Relaxed structures: Rh2InP

One point defect at a time was put into Rh2InP: Rh vacancy; In vacancy; Rh-on-In antisite. The perfect cell has 32 atoms. Its lattice was held, and the atoms relaxed.

A neutral Rh vacancy in Rh2InP (Pmmn), 32-atom cell, relaxed in r2SCAN:
31
Lattice="0 5.6274 6.5411 0 -5.6274 6.5411 7.1054 -5.6274 0" pbc="T T T"
In 5.36 -2.807 2.835
In 1.772 -2.834 2.865
In 3.539 -5.595 3.669
In 0 -0.01 3.674
In 3.567 0.033 3.669
Rh 5.352 -1.438 5.311
Rh 5.306 -7.058 5.364
Rh 1.743 -4.161 5.38
Rh 5.343 -4.212 5.376
Rh 1.799 -1.431 5.364
Rh 1.762 1.415 5.376
P 3.569 -2.818 5.866
P 0 2.789 5.912
P 0 -2.721 5.979
P 1.758 -5.632 7.178
P 5.318 -5.644 7.211
P 1.788 -0.017 7.211
P 5.348 -0.005 7.178
Rh 3.544 -7.012 7.718
Rh 3.52 -4.252 7.719
Rh 0 -4.225 7.727
Rh 3.562 -1.385 7.718
Rh 0 1.255 7.741
Rh 3.585 1.375 7.719
Rh 0 4.231 7.731
In 1.746 -2.807 9.376
In 5.334 -2.834 9.407
In 0 0.074 10.213
Rh 5.363 -4.161 11.921
Rh 1.753 -1.438 11.852
P 3.536 -2.818 12.407

A neutral Rh vacancy in Rh2InP (Pmmn), 32-atom cell, relaxed in PBEsol:
31
Lattice="0 5.5916 6.4829 0 -5.5916 6.4829 7.0935 -5.5916 0" pbc="T T T"
In 1.766 -2.816 2.837
In 5.348 -2.789 2.808
In 3.531 -5.552 3.639
In 0 -0.011 3.641
In 3.563 0.04 3.639
Rh 5.289 -7.006 5.311
Rh 5.342 -4.188 5.332
Rh 1.721 -4.137 5.337
Rh 1.805 -1.415 5.311
Rh 5.333 -1.424 5.271
Rh 1.752 1.403 5.332
P 3.559 -2.813 5.793
P 0 2.781 5.84
P 0 -2.678 5.931
P 1.759 -5.596 7.134
P 5.335 -0.004 7.134
P 5.32 -5.619 7.162
P 1.774 -0.028 7.162
Rh 3.538 -6.974 7.643
Rh 3.523 -4.225 7.647
Rh 3.555 -1.383 7.643
Rh 3.57 1.367 7.647
Rh 0 -4.195 7.659
Rh 0 1.262 7.669
Rh 0 4.203 7.657
In 1.745 -2.789 9.291
In 5.327 -2.816 9.32
In 0 0.053 10.118
Rh 5.373 -4.137 11.82
Rh 1.761 -1.424 11.754
P 3.535 -2.813 12.276

A neutral In vacancy in Rh2InP (Pmmn), 32-atom cell, relaxed in r2SCAN:
{"group": "Fmm2", "cell": {"a": 11.255, "b": 14.211, "c": 13.082}, "sites": [["In", "4a", 0, 0, 0.7795], ["In", "8c", 0, 0.2445, 0.2813], ["In", "16e", 0.2458, 0.1218, 0.2203], ["P", "8b", 0.25, 0.25, 0.4514], ["P", "8c", 0, 0.1236, 0.0515], ["P", "8c", 0, 0.1255, 0.55], ["P", "8d", 0.2484, 0, 0.946], ["Rh", "8d", 0.1225, 0, 0.5889], ["Rh", "8d", 0.1258, 0, 0.0857], ["Rh", "16e", 0.1224, 0.2492, 0.0932], ["Rh", "16e", 0.1261, 0.1269, 0.9077], ["Rh", "16e", 0.1302, 0.1265, 0.4113]]}

A neutral In vacancy in Rh2InP (Pmmn), 32-atom cell, relaxed in PBEsol:
{"group": "Fmm2", "cell": {"a": 11.183, "b": 14.187, "c": 12.966}, "sites": [["In", "4a", 0, 0, 0.7798], ["In", "8c", 0, 0.2452, 0.2816], ["In", "16e", 0.2463, 0.122, 0.22], ["P", "8b", 0.25, 0.25, 0.4499], ["P", "8c", 0, 0.1236, 0.0531], ["P", "8c", 0, 0.1255, 0.5511], ["P", "8d", 0.2484, 0, 0.9449], ["Rh", "8d", 0.1229, 0, 0.5887], ["Rh", "8d", 0.126, 0, 0.0862], ["Rh", "16e", 0.1229, 0.2494, 0.0927], ["Rh", "16e", 0.1257, 0.1268, 0.9082], ["Rh", "16e", 0.1295, 0.1261, 0.4112]]}

A neutral Rh-on-In antisite in Rh2InP (Pmmn), 32-atom cell, relaxed in r2SCAN:
{"group": "Fmm2", "cell": {"a": 11.255, "b": 14.211, "c": 13.082}, "sites": [["In", "4a", 0, 0, 0.7809], ["In", "8c", 0, 0.2484, 0.2799], ["In", "16e", 0.2395, 0.1216, 0.2204], ["P", "8b", 0.25, 0.25, 0.449], ["P", "8c", 0, 0.1243, 0.5524], ["P", "8c", 0, 0.1265, 0.0499], ["P", "8d", 0.2488, 0, 0.4496], ["Rh", "4a", 0, 0, 0.28], ["Rh", "8d", 0.1214, 0, 0.0876], ["Rh", "8d", 0.1226, 0, 0.5924], ["Rh", "16e", 0.1234, 0.2482, 0.5911], ["Rh", "16e", 0.1246, 0.1234, 0.4097], ["Rh", "16e", 0.1284, 0.1251, 0.908]]}

A neutral Rh-on-In antisite in Rh2InP (Pmmn), 32-atom cell, relaxed in PBEsol:
{"group": "Fmm2", "cell": {"a": 11.183, "b": 14.187, "c": 12.966}, "sites": [["In", "4a", 0, 0, 0.7813], ["In", "8c", 0, 0.2484, 0.2801], ["In", "16e", 0.2401, 0.1217, 0.2202], ["P", "8b", 0.25, 0.25, 0.4472], ["P", "8c", 0, 0.1242, 0.5536], ["P", "8c", 0, 0.1267, 0.0519], ["P", "8d", 0.2489, 0, 0.4485], ["Rh", "4a", 0, 0, 0.2797], ["Rh", "8d", 0.1213, 0, 0.0878], ["Rh", "8d", 0.1231, 0, 0.5923], ["Rh", "16e", 0.1239, 0.2479, 0.5906], ["Rh", "16e", 0.1241, 0.123, 0.4097], ["Rh", "16e", 0.1279, 0.1249, 0.9086]]}
